Relaxed structures from a DFT study of an adlayer of atomic N on Ru(10-15)

They can include metastable forms and reference structures, such as a clean host or a free molecule. Learned potentials proposed many of the starting structures, and made any amorphous part.

A slab (N20Ru80), relaxed in rev-vdW-DF2 with the first 40 atoms held:
100
Lattice="12.5651 0 0 -1.1695 10.7792 0 0 0 22.5" pbc="T T F"
Ru 6.883 0.747 6
Ru 6.591 3.442 6
Ru 6.299 6.136 6
Ru 6.006 8.831 6
Ru 0.308 0.034 6.134
Ru 0.016 2.728 6.134
Ru -0.276 5.423 6.134
Ru -0.569 8.118 6.134
Ru 4.544 1.856 6.804
Ru 4.252 4.551 6.804
Ru 3.96 7.246 6.804
Ru 3.667 9.941 6.804
Ru 10.535 1.143 6.937
Ru 10.242 3.838 6.937
Ru 9.95 6.533 6.937
Ru 9.657 9.227 6.937
Ru 2.498 0.271 7.607
Ru 2.205 2.966 7.607
Ru 1.913 5.661 7.607
Ru 1.621 8.355 7.607
Ru 8.196 2.252 7.741
Ru 7.903 4.947 7.741
Ru 7.611 7.642 7.741
Ru 7.318 10.337 7.741
Ru 0.159 1.381 8.411
Ru -0.134 4.075 8.411
Ru -0.426 6.77 8.411
Ru -0.718 9.465 8.411
Ru 6.149 0.667 8.544
Ru 5.857 3.362 8.544
Ru 5.564 6.057 8.544
Ru 5.272 8.752 8.544
Ru 10.385 2.49 9.214
Ru 10.092 5.185 9.214
Ru 9.8 7.88 9.214
Ru 9.508 10.574 9.214
Ru 3.81 1.777 9.348
Ru 3.518 4.471 9.348
Ru 3.225 7.166 9.348
Ru 2.933 9.861 9.348
Ru 8.33 0.885 10.013
Ru 8.043 3.571 10.014
Ru 7.753 6.282 9.982
Ru 7.429 8.95 10.005
Ru 1.75 0.196 10.099
Ru 1.463 2.886 10.141
Ru 1.163 5.592 10.106
Ru 0.896 8.307 10.094
Ru 5.982 1.984 10.795
Ru 5.115 10.13 10.81
Ru 12.009 1.3 10.901
Ru 11.705 4.027 10.873
Ru 5.62 4.71 10.902
Ru 11.42 6.693 10.907
Ru 5.349 7.434 10.921
Ru 11.149 9.4 10.901
Ru 3.99 0.478 11.669
Ru 3.686 3.125 11.679
Ru 9.408 4.989 11.684
Ru 3.241 5.836 11.658
Ru 9.115 7.737 11.719
Ru 3.082 8.602 11.679
Ru 8.813 10.432 11.71
Ru 9.713 2.412 11.755
N -0.697 8.171 12.426
Ru 0.994 7.058 12.506
Ru 1.477 1.759 12.627
Ru 7.284 3.506 12.58
Ru 7.077 6.184 12.589
Ru 7.726 0.841 12.7
Ru 1.241 4.413 12.728
Ru 0.562 9.768 12.701
Ru 6.761 8.91 12.802
N 5.843 4.764 12.986
N 5.581 7.374 12.981
N 9.832 0.984 13.12
N 3.372 1.716 13.075
N 3.191 4.457 13.094
N 8.905 6.261 13.112
N 2.856 7.17 13.093
N 8.718 9.028 13.146
N 2.415 9.9 13.075
Ru 11.853 0.41 13.346
Ru 11.772 3.034 13.275
N 10.061 3.841 13.378
Ru 5.319 1.908 13.602
N 0.09 5.68 13.567
Ru 4.418 10.041 13.622
Ru 10.772 5.683 13.874
Ru 10.535 8.413 13.893
N 7.209 2.246 13.972
N 0.978 2.915 14.077
N -0.774 9.951 14.144
N 6.273 10.248 14.089
Ru 4.21 7.426 14.438
Ru 4.561 4.422 14.463
N 10.681 7.13 15.094
N 4.837 2.852 15.203
N 4.05 9.018 15.177
N 4.695 5.967 15.426

A slab (N20Ru80), relaxed in rev-vdW-DF2 with the first 40 atoms held:
100
Lattice="12.5651 0 0 -1.1695 10.7792 0 0 0 22.5" pbc="T T F"
Ru 6.883 0.747 6
Ru 6.591 3.442 6
Ru 6.299 6.136 6
Ru 6.006 8.831 6
Ru 0.308 0.034 6.134
Ru 0.016 2.728 6.134
Ru -0.276 5.423 6.134
Ru -0.569 8.118 6.134
Ru 4.544 1.856 6.804
Ru 4.252 4.551 6.804
Ru 3.96 7.246 6.804
Ru 3.667 9.941 6.804
Ru 10.535 1.143 6.937
Ru 10.242 3.838 6.937
Ru 9.95 6.533 6.937
Ru 9.657 9.227 6.937
Ru 2.498 0.271 7.607
Ru 2.205 2.966 7.607
Ru 1.913 5.661 7.607
Ru 1.621 8.355 7.607
Ru 8.196 2.252 7.741
Ru 7.903 4.947 7.741
Ru 7.611 7.642 7.741
Ru 7.318 10.337 7.741
Ru 0.159 1.381 8.411
Ru -0.134 4.075 8.411
Ru -0.426 6.77 8.411
Ru -0.718 9.465 8.411
Ru 6.149 0.667 8.544
Ru 5.857 3.362 8.544
Ru 5.564 6.057 8.544
Ru 5.272 8.752 8.544
Ru 10.385 2.49 9.214
Ru 10.092 5.185 9.214
Ru 9.8 7.88 9.214
Ru 9.508 10.574 9.214
Ru 3.81 1.777 9.348
Ru 3.518 4.471 9.348
Ru 3.225 7.166 9.348
Ru 2.933 9.861 9.348
Ru 8.331 0.891 10.03
Ru 8.045 3.583 9.988
Ru 7.721 6.29 9.976
Ru 7.443 8.99 10.011
Ru 1.775 0.177 10.144
Ru 1.469 2.909 10.115
Ru 1.184 5.558 10.138
Ru 0.9 8.321 10.142
Ru 6.007 2.025 10.805
Ru 5.73 4.703 10.818
Ru 5.431 7.428 10.773
Ru 5.115 10.075 10.761
Ru 11.946 1.293 10.884
Ru 11.684 3.981 10.875
Ru 11.35 6.687 10.905
Ru 11.085 9.377 10.9
Ru 4.055 0.483 11.743
Ru 3.745 3.122 11.653
Ru 9.4 5.062 11.667
Ru 3.473 5.868 11.711
Ru 9.08 7.78 11.699
Ru 9.723 2.373 11.793
Ru 3.141 8.517 11.761
Ru 8.824 10.518 11.822
Ru 1.035 6.957 12.39
Ru 1.623 1.608 12.456
Ru 0.779 9.593 12.543
Ru 1.145 4.332 12.617
Ru 7.475 0.79 12.662
Ru 7.426 3.524 12.672
Ru 6.955 6.201 12.767
N 11.732 6.831 12.841
Ru 6.734 8.901 12.75
N 2.996 4.407 12.986
N 3.396 1.804 13.105
N 8.903 6.36 13.079
N 2.631 9.851 13.148
Ru 12.168 0.006 13.246
N 9.484 3.794 13.193
N 2.805 7.107 13.161
N 8.676 9.05 13.176
N 10.35 1.097 13.253
Ru 11.753 2.757 13.341
Ru 4.97 4.574 13.627
Ru 5.268 1.921 13.808
N 6.001 7.479 13.814
Ru 10.535 8.143 13.839
N 5.712 10.127 13.794
N -0.204 4.477 13.929
N -0.519 9.321 13.889
N 0.503 1.556 13.997
N 7.163 2.113 13.986
Ru 10.669 5.487 13.959
N 6.812 4.757 14.073
Ru 4.265 7.109 14.498
Ru 3.989 10.063 14.572
N 4.294 5.466 15.149
N 10.748 6.851 15.169
N 4.88 0.912 15.287
N 3.864 8.543 15.574

A slab (N20Ru80), relaxed in rev-vdW-DF2 with the first 40 atoms held:
100
Lattice="12.5651 0 0 -1.1695 10.7792 0 0 0 22.5" pbc="T T F"
Ru 6.883 0.747 6
Ru 6.591 3.442 6
Ru 6.299 6.136 6
Ru 6.006 8.831 6
Ru 0.308 0.034 6.134
Ru 0.016 2.728 6.134
Ru -0.276 5.423 6.134
Ru -0.569 8.118 6.134
Ru 4.544 1.856 6.804
Ru 4.252 4.551 6.804
Ru 3.96 7.246 6.804
Ru 3.667 9.941 6.804
Ru 10.535 1.143 6.937
Ru 10.242 3.838 6.937
Ru 9.95 6.533 6.937
Ru 9.657 9.227 6.937
Ru 2.498 0.271 7.607
Ru 2.205 2.966 7.607
Ru 1.913 5.661 7.607
Ru 1.621 8.355 7.607
Ru 8.196 2.252 7.741
Ru 7.903 4.947 7.741
Ru 7.611 7.642 7.741
Ru 7.318 10.337 7.741
Ru 0.159 1.381 8.411
Ru -0.134 4.075 8.411
Ru -0.426 6.77 8.411
Ru -0.718 9.465 8.411
Ru 6.149 0.667 8.544
Ru 5.857 3.362 8.544
Ru 5.564 6.057 8.544
Ru 5.272 8.752 8.544
Ru 10.385 2.49 9.214
Ru 10.092 5.185 9.214
Ru 9.8 7.88 9.214
Ru 9.508 10.574 9.214
Ru 3.81 1.777 9.348
Ru 3.518 4.471 9.348
Ru 3.225 7.166 9.348
Ru 2.933 9.861 9.348
Ru 8.345 0.89 10.005
Ru 8.011 3.571 10.002
Ru 7.734 6.3 9.965
Ru 7.457 8.967 10.012
Ru 1.771 0.19 10.098
Ru 1.478 2.907 10.148
Ru 1.174 5.572 10.116
Ru 0.907 8.3 10.107
Ru 5.683 4.703 10.747
Ru 5.997 2.003 10.779
Ru 5.113 10.107 10.787
Ru 12.01 1.291 10.889
Ru 11.701 4.019 10.946
Ru 5.384 7.391 10.939
Ru 11.144 9.385 10.918
Ru 11.423 6.688 10.95
Ru 9.338 4.988 11.634
Ru 4.01 0.457 11.664
Ru 3.804 3.158 11.744
Ru 3.309 5.775 11.665
Ru 9.096 7.744 11.745
Ru 3.139 8.595 11.674
Ru 9.671 2.375 11.768
Ru 8.834 10.542 11.787
N -0.682 8.081 12.39
Ru 1.631 1.661 12.514
Ru 1.055 6.946 12.503
Ru 7.662 0.806 12.604
Ru 7.187 3.483 12.627
Ru 7.042 6.144 12.623
Ru 0.689 9.617 12.585
Ru 1.345 4.291 12.732
Ru 6.776 8.895 12.742
N 10.59 3.976 12.864
N 5.584 7.357 13.034
N 3.472 1.699 13.098
N 8.897 6.235 13.101
N 2.915 7.162 13.066
N 8.755 9.069 13.15
N 2.497 9.884 13.096
Ru 12.145 0.18 13.247
Ru 11.958 2.655 13.225
N 3.35 4.477 13.177
N 10.364 1.136 13.278
N 0.155 5.607 13.521
Ru 4.44 10.043 13.615
N 6.299 4.79 13.744
Ru 5.287 1.923 13.847
Ru 10.819 5.78 13.765
N 7.203 2.105 13.939
Ru 10.581 8.383 13.896
N 6.315 10.248 14.019
N 1.076 2.785 14.063
N -0.557 9.726 14.15
Ru 4.202 7.459 14.499
Ru 4.65 4.48 14.63
N 10.734 7.088 15.101
N 4.088 9.056 15.215
N 4.778 2.83 15.348
N 4.49 6.05 15.587

A slab (N24Ru80), relaxed in rev-vdW-DF2 with the first 40 atoms held:
104
Lattice="12.5651 0 0 -1.1695 10.7792 0 0 0 22.5" pbc="T T F"
Ru 6.883 0.747 6
Ru 6.591 3.442 6
Ru 6.299 6.136 6
Ru 6.006 8.831 6
Ru 0.308 0.034 6.134
Ru 0.016 2.728 6.134
Ru -0.276 5.423 6.134
Ru -0.569 8.118 6.134
Ru 4.544 1.856 6.804
Ru 4.252 4.551 6.804
Ru 3.96 7.246 6.804
Ru 3.667 9.941 6.804
Ru 10.535 1.143 6.937
Ru 10.242 3.838 6.937
Ru 9.95 6.533 6.937
Ru 9.657 9.227 6.937
Ru 2.498 0.271 7.607
Ru 2.205 2.966 7.607
Ru 1.913 5.661 7.607
Ru 1.621 8.355 7.607
Ru 8.196 2.252 7.741
Ru 7.903 4.947 7.741
Ru 7.611 7.642 7.741
Ru 7.318 10.337 7.741
Ru 0.159 1.381 8.411
Ru -0.134 4.075 8.411
Ru -0.426 6.77 8.411
Ru -0.718 9.465 8.411
Ru 6.149 0.667 8.544
Ru 5.857 3.362 8.544
Ru 5.564 6.057 8.544
Ru 5.272 8.752 8.544
Ru 10.385 2.49 9.214
Ru 10.092 5.185 9.214
Ru 9.8 7.88 9.214
Ru 9.508 10.574 9.214
Ru 3.81 1.777 9.348
Ru 3.518 4.471 9.348
Ru 3.225 7.166 9.348
Ru 2.933 9.861 9.348
Ru 8.271 0.907 9.955
Ru 8.02 3.63 9.982
Ru 7.764 6.3 10.009
Ru 7.43 8.972 9.972
Ru 1.734 0.21 10.133
Ru 1.449 2.849 10.108
Ru 1.161 5.58 10.134
Ru 0.872 8.264 10.135
Ru 5.92 2.009 10.913
Ru 5.646 4.708 10.906
Ru 11.405 6.69 10.87
Ru 5.34 7.393 10.932
Ru 5.049 10.1 10.917
Ru 11.948 1.293 10.963
Ru 11.634 3.997 10.97
Ru 11.055 9.378 10.966
Ru 3.845 0.439 11.646
Ru 9.616 2.379 11.596
Ru 3.532 3.111 11.616
Ru 8.728 10.539 11.603
Ru 9.436 5.109 11.735
Ru 3.278 5.85 11.697
Ru 9.143 7.822 11.732
Ru 2.994 8.495 11.69
Ru 1.31 4.173 12.426
Ru 1.021 7.009 12.424
Ru 0.696 9.641 12.409
Ru 7.657 0.859 12.615
Ru 7.37 3.503 12.613
Ru 6.785 8.935 12.589
Ru 1.623 1.545 12.745
Ru 7.087 6.227 12.66
N 5.867 4.725 12.94
N 12.247 1.317 13.035
N 6.09 2.028 12.953
N 12.03 3.99 13.005
N 5.578 7.427 12.977
N 11.396 9.3 12.997
N 5.282 10.142 12.968
N 9.278 3.663 13.112
N 3.153 4.378 13.083
N 9.017 6.423 13.126
N 2.898 7.154 13.149
N 8.643 9.223 13.114
N 2.521 9.853 13.116
N 9.582 1.056 13.193
Ru 10.898 2.603 13.935
Ru 10.731 7.438 13.884
Ru 10.136 10.553 13.931
Ru 4.461 1.893 14.125
N 0.099 7.274 14.085
N 2.604 1.684 14.168
Ru 4.512 4.558 14.45
Ru -0.026 5.384 14.368
Ru 3.984 9.956 14.443
Ru 4.244 7.224 14.556
N 5.162 3.204 15.351
N 10.11 7.587 15.394
N 4.886 8.666 15.407
N 4.895 0.554 15.456
N 3.705 5.818 15.534
N 10.442 10.501 15.53
N 10.901 2.684 15.564
N 0.518 4.92 15.821

A slab (N24Ru80), relaxed in rev-vdW-DF2 with the first 40 atoms held:
104
Lattice="12.5651 0 0 -1.1695 10.7792 0 0 0 22.5" pbc="T T F"
Ru 6.883 0.747 6
Ru 6.591 3.442 6
Ru 6.299 6.136 6
Ru 6.006 8.831 6
Ru 0.308 0.034 6.134
Ru 0.016 2.728 6.134
Ru -0.276 5.423 6.134
Ru -0.569 8.118 6.134
Ru 4.544 1.856 6.804
Ru 4.252 4.551 6.804
Ru 3.96 7.246 6.804
Ru 3.667 9.941 6.804
Ru 10.535 1.143 6.937
Ru 10.242 3.838 6.937
Ru 9.95 6.533 6.937
Ru 9.657 9.227 6.937
Ru 2.498 0.271 7.607
Ru 2.205 2.966 7.607
Ru 1.913 5.661 7.607
Ru 1.621 8.355 7.607
Ru 8.196 2.252 7.741
Ru 7.903 4.947 7.741
Ru 7.611 7.642 7.741
Ru 7.318 10.337 7.741
Ru 0.159 1.381 8.411
Ru -0.134 4.075 8.411
Ru -0.426 6.77 8.411
Ru -0.718 9.465 8.411
Ru 6.149 0.667 8.544
Ru 5.857 3.362 8.544
Ru 5.564 6.057 8.544
Ru 5.272 8.752 8.544
Ru 10.385 2.49 9.214
Ru 10.092 5.185 9.214
Ru 9.8 7.88 9.214
Ru 9.508 10.574 9.214
Ru 3.81 1.777 9.348
Ru 3.518 4.471 9.348
Ru 3.225 7.166 9.348
Ru 2.933 9.861 9.348
Ru 8.287 0.893 9.955
Ru 7.994 3.625 9.976
Ru 7.75 6.303 9.997
Ru 7.465 8.98 9.996
Ru 1.72 0.216 10.121
Ru 1.44 2.854 10.107
Ru 1.157 5.572 10.123
Ru 0.878 8.269 10.146
Ru 5.966 2.013 10.867
Ru 5.67 4.688 10.899
Ru 11.404 6.695 10.921
Ru 5.332 7.413 10.906
Ru 11.108 9.378 10.881
Ru 5.082 10.088 10.893
Ru 11.98 1.281 10.98
Ru 11.634 4.003 10.984
Ru 3.842 0.404 11.631
Ru 9.601 2.404 11.579
Ru 3.527 3.153 11.629
Ru 9.386 5.066 11.735
Ru 3.28 5.766 11.654
Ru 2.962 8.588 11.675
Ru 8.817 10.535 11.708
Ru 9.171 7.79 11.768
Ru 0.72 9.716 12.419
N 4.836 1.891 12.529
Ru 1.328 4.184 12.467
Ru 1.14 6.958 12.475
Ru 7.682 0.839 12.558
Ru 6.997 6.207 12.602
Ru 6.787 8.933 12.626
Ru 7.376 3.478 12.653
Ru 1.701 1.56 12.946
N 5.288 10.152 12.917
N 12.063 3.938 13.019
N 5.863 4.664 12.975
N 5.557 7.459 12.95
N 9.533 1.131 13.142
N 12.253 1.224 13.058
N 9.286 3.642 13.146
N 8.81 6.36 13.066
N 3.031 7.154 13.069
N 8.709 9.146 13.117
N 3.16 4.349 13.168
N 2.59 9.945 13.172
Ru 11.406 7.861 13.444
Ru 10.886 2.534 13.92
Ru 10.336 10.232 13.919
N -0.417 9.552 13.977
Ru 5.859 1.93 14.238
N 0.556 7.108 14.243
N 2.359 1.635 14.428
Ru 4.519 4.597 14.528
Ru -0.239 5.312 14.482
Ru 4.268 7.366 14.505
Ru 4.024 10.064 14.522
N 10.861 6.56 14.593
N 6.344 0.547 15.259
N 5.25 3.214 15.39
N 9.823 10.366 15.464
N 10.92 2.55 15.55
N 3.915 5.891 15.576
N 3.522 8.713 15.554
N 0.39 4.672 15.85

A slab (N24Ru80), relaxed in rev-vdW-DF2 with the first 40 atoms held:
104
Lattice="12.5651 0 0 -1.1695 10.7792 0 0 0 22.5" pbc="T T F"
Ru 6.883 0.747 6
Ru 6.591 3.442 6
Ru 6.299 6.136 6
Ru 6.006 8.831 6
Ru 0.308 0.034 6.134
Ru 0.016 2.728 6.134
Ru -0.276 5.423 6.134
Ru -0.569 8.118 6.134
Ru 4.544 1.856 6.804
Ru 4.252 4.551 6.804
Ru 3.96 7.246 6.804
Ru 3.667 9.941 6.804
Ru 10.535 1.143 6.937
Ru 10.242 3.838 6.937
Ru 9.95 6.533 6.937
Ru 9.657 9.227 6.937
Ru 2.498 0.271 7.607
Ru 2.205 2.966 7.607
Ru 1.913 5.661 7.607
Ru 1.621 8.355 7.607
Ru 8.196 2.252 7.741
Ru 7.903 4.947 7.741
Ru 7.611 7.642 7.741
Ru 7.318 10.337 7.741
Ru 0.159 1.381 8.411
Ru -0.134 4.075 8.411
Ru -0.426 6.77 8.411
Ru -0.718 9.465 8.411
Ru 6.149 0.667 8.544
Ru 5.857 3.362 8.544
Ru 5.564 6.057 8.544
Ru 5.272 8.752 8.544
Ru 10.385 2.49 9.214
Ru 10.092 5.185 9.214
Ru 9.8 7.88 9.214
Ru 9.508 10.574 9.214
Ru 3.81 1.777 9.348
Ru 3.518 4.471 9.348
Ru 3.225 7.166 9.348
Ru 2.933 9.861 9.348
Ru 8.285 0.883 9.943
Ru 7.993 3.616 9.987
Ru 7.761 6.3 9.992
Ru 7.477 8.981 9.994
Ru 1.721 0.216 10.122
Ru 1.43 2.859 10.103
Ru 1.164 5.575 10.124
Ru 0.882 8.275 10.153
Ru 5.094 10.092 10.815
Ru 5.997 2.003 10.873
Ru 5.656 4.692 10.911
Ru 11.412 6.694 10.917
Ru 5.34 7.408 10.908
Ru 11.12 9.38 10.884
Ru 11.973 1.28 10.978
Ru 11.631 3.993 10.991
Ru 3.837 0.394 11.611
Ru 9.573 2.368 11.602
Ru 3.507 3.168 11.615
Ru 9.386 5.049 11.732
Ru 3.292 5.786 11.678
Ru 2.956 8.576 11.681
Ru 8.812 10.535 11.709
Ru 9.191 7.786 11.758
Ru 0.739 9.713 12.432
N 4.81 1.91 12.491
Ru 1.319 4.191 12.456
Ru 1.135 6.97 12.476
Ru 7.026 6.217 12.578
Ru 6.83 8.898 12.633
Ru 7.353 3.501 12.662
Ru 7.674 0.823 12.763
N 5.302 10.062 12.778
Ru 1.692 1.558 12.921
N 12.058 3.941 13.015
N 5.86 4.679 12.996
N 5.573 7.454 12.97
N 12.245 1.224 13.056
N 9.271 3.632 13.14
N 8.825 6.353 13.058
N 3.02 7.154 13.101
N 8.746 9.133 13.114
N 9.575 1.125 13.172
N 3.162 4.4 13.169
N 2.697 9.989 13.178
Ru 11.401 7.86 13.449
Ru 10.9 2.539 13.927
Ru 10.341 10.239 13.928
N -0.413 9.55 13.976
Ru 5.647 2.074 14.22
N 0.542 7.111 14.245
N 2.296 1.611 14.426
Ru 4.217 10.21 14.429
Ru 4.541 4.526 14.506
Ru -0.239 5.316 14.48
Ru 4.283 7.46 14.528
N 6.859 0.732 14.646
N 10.851 6.555 14.594
N 4.609 2.981 15.424
N 4.942 6.045 15.418
N 9.841 10.363 15.479
N 10.938 2.562 15.556
N 3.773 8.874 15.552
N 0.399 4.673 15.844

A slab (N25Ru80), relaxed in rev-vdW-DF2 with the first 40 atoms held:
105
Lattice="12.5651 0 0 -1.1695 10.7792 0 0 0 22.5" pbc="T T F"
Ru 6.883 0.747 6
Ru 6.591 3.442 6
Ru 6.299 6.136 6
Ru 6.006 8.831 6
Ru 0.308 0.034 6.134
Ru 0.016 2.728 6.134
Ru -0.276 5.423 6.134
Ru -0.569 8.118 6.134
Ru 4.544 1.856 6.804
Ru 4.252 4.551 6.804
Ru 3.96 7.246 6.804
Ru 3.667 9.941 6.804
Ru 10.535 1.143 6.937
Ru 10.242 3.838 6.937
Ru 9.95 6.533 6.937
Ru 9.657 9.227 6.937
Ru 2.498 0.271 7.607
Ru 2.205 2.966 7.607
Ru 1.913 5.661 7.607
Ru 1.621 8.355 7.607
Ru 8.196 2.252 7.741
Ru 7.903 4.947 7.741
Ru 7.611 7.642 7.741
Ru 7.318 10.337 7.741
Ru 0.159 1.381 8.411
Ru -0.134 4.075 8.411
Ru -0.426 6.77 8.411
Ru -0.718 9.465 8.411
Ru 6.149 0.667 8.544
Ru 5.857 3.362 8.544
Ru 5.564 6.057 8.544
Ru 5.272 8.752 8.544
Ru 10.385 2.49 9.214
Ru 10.092 5.185 9.214
Ru 9.8 7.88 9.214
Ru 9.508 10.574 9.214
Ru 3.81 1.777 9.348
Ru 3.518 4.471 9.348
Ru 3.225 7.166 9.348
Ru 2.933 9.861 9.348
Ru 8.276 0.88 9.966
Ru 7.988 3.637 9.977
Ru 7.745 6.297 9.996
Ru 7.461 8.989 10.002
Ru 1.716 0.206 10.128
Ru 1.423 2.863 10.112
Ru 1.157 5.575 10.116
Ru 0.875 8.274 10.147
Ru 5.979 2.017 10.847
Ru 5.68 4.686 10.949
Ru 11.396 6.7 10.916
Ru 5.334 7.412 10.943
Ru 11.102 9.374 10.882
Ru 5.101 10.105 10.937
Ru 11.98 1.288 10.999
Ru 11.626 3.992 10.981
Ru 3.819 0.341 11.588
Ru 9.577 2.406 11.581
Ru 3.487 3.2 11.586
Ru 3.292 5.788 11.636
Ru 9.395 5.083 11.731
Ru 2.968 8.562 11.686
Ru 8.824 10.532 11.71
Ru 9.157 7.794 11.762
N 4.722 1.889 12.379
Ru 0.711 9.69 12.438
Ru 1.307 4.222 12.476
Ru 1.127 6.952 12.476
Ru 6.995 6.188 12.623
Ru 6.79 8.952 12.607
Ru 7.641 0.882 12.692
Ru 7.362 3.462 12.736
Ru 1.697 1.554 12.848
N 12.051 3.944 13.017
N 5.58 7.452 13.006
N 5.281 10.165 13.038
N 9.537 1.125 13.136
N 12.272 1.23 13.071
N 9.287 3.669 13.139
N 3.137 4.406 13.141
N 5.825 4.669 13.053
N 8.802 6.367 13.065
N 3.006 7.149 13.069
N 8.684 9.147 13.12
N 2.565 9.853 13.182
Ru 11.401 7.824 13.465
N 6.695 2.075 13.874
Ru 10.878 2.537 13.909
Ru 10.363 10.222 13.918
N -0.407 9.517 14.002
N 2.771 1.72 14.168
N 0.565 7.086 14.261
Ru 4.741 1.907 14.443
Ru -0.231 5.291 14.505
Ru 4.005 9.932 14.538
Ru 4.423 4.633 14.562
N 10.865 6.54 14.62
Ru 4.271 7.279 14.572
N 9.813 10.361 15.449
N 10.859 2.551 15.539
N 4.957 8.68 15.468
N 4.819 0.479 15.641
N 5.009 3.345 15.614
N 3.6 5.937 15.552
N 0.388 4.638 15.872

A slab (N25Ru80), relaxed in rev-vdW-DF2 with the first 40 atoms held:
105
Lattice="12.5651 0 0 -1.1695 10.7792 0 0 0 22.5" pbc="T T F"
Ru 6.883 0.747 6
Ru 6.591 3.442 6
Ru 6.299 6.136 6
Ru 6.006 8.831 6
Ru 0.308 0.034 6.134
Ru 0.016 2.728 6.134
Ru -0.276 5.423 6.134
Ru -0.569 8.118 6.134
Ru 4.544 1.856 6.804
Ru 4.252 4.551 6.804
Ru 3.96 7.246 6.804
Ru 3.667 9.941 6.804
Ru 10.535 1.143 6.937
Ru 10.242 3.838 6.937
Ru 9.95 6.533 6.937
Ru 9.657 9.227 6.937
Ru 2.498 0.271 7.607
Ru 2.205 2.966 7.607
Ru 1.913 5.661 7.607
Ru 1.621 8.355 7.607
Ru 8.196 2.252 7.741
Ru 7.903 4.947 7.741
Ru 7.611 7.642 7.741
Ru 7.318 10.337 7.741
Ru 0.159 1.381 8.411
Ru -0.134 4.075 8.411
Ru -0.426 6.77 8.411
Ru -0.718 9.465 8.411
Ru 6.149 0.667 8.544
Ru 5.857 3.362 8.544
Ru 5.564 6.057 8.544
Ru 5.272 8.752 8.544
Ru 10.385 2.49 9.214
Ru 10.092 5.185 9.214
Ru 9.8 7.88 9.214
Ru 9.508 10.574 9.214
Ru 3.81 1.777 9.348
Ru 3.518 4.471 9.348
Ru 3.225 7.166 9.348
Ru 2.933 9.861 9.348
Ru 8.292 0.89 9.98
Ru 8.005 3.62 9.972
Ru 7.726 6.286 9.974
Ru 7.466 8.998 10
Ru 1.714 0.199 10.132
Ru 1.428 2.86 10.111
Ru 1.164 5.596 10.129
Ru 0.88 8.266 10.153
Ru 5.981 2.01 10.841
Ru 11.628 4.014 10.934
Ru 5.712 4.705 10.906
Ru 11.378 6.696 10.906
Ru 5.347 7.399 10.892
Ru 11.088 9.354 10.906
Ru 5.098 10.107 10.932
Ru 11.993 1.28 10.989
Ru 3.814 0.339 11.59
Ru 9.638 2.399 11.618
Ru 3.506 3.179 11.587
Ru 3.284 5.772 11.665
Ru 2.997 8.557 11.693
Ru 8.84 10.534 11.713
Ru 9.348 5.111 11.758
Ru 9.11 7.785 11.779
N 4.721 1.877 12.392
Ru 1.319 4.202 12.436
Ru 1.099 6.882 12.5
Ru 0.71 9.672 12.463
Ru 6.815 8.989 12.607
Ru 7.677 0.864 12.703
Ru 7.384 3.4 12.727
Ru 1.696 1.555 12.843
N 12.013 4.02 12.876
N 5.803 4.499 12.917
Ru 6.885 6.171 12.937
N 5.519 7.565 12.889
N 5.281 10.181 13.015
N 12.281 1.289 13.076
N 9.278 3.654 13.139
N 3.143 4.393 13.143
N 8.733 6.382 13.101
N 2.961 7.139 13.091
N 8.727 9.178 13.146
N 9.591 1.127 13.176
N 2.564 9.831 13.169
Ru 11.309 7.83 13.42
N 6.699 2.03 13.887
Ru 10.943 2.655 13.904
N 0.153 6.54 14.028
N -0.457 9.461 13.971
Ru 10.355 10.336 13.966
N 2.762 1.721 14.171
Ru 11.33 5.199 14.405
Ru 4.724 1.881 14.458
Ru 4 9.93 14.53
Ru 4.568 4.62 14.563
Ru 4.313 7.259 14.587
N 5.95 6.055 14.717
N 10.412 6.677 14.744
N 11.213 3.576 15.419
N 4.913 8.718 15.504
N 9.919 10.535 15.527
N 4.713 0.428 15.639
N 3.682 5.923 15.6
N 4.953 3.28 15.656
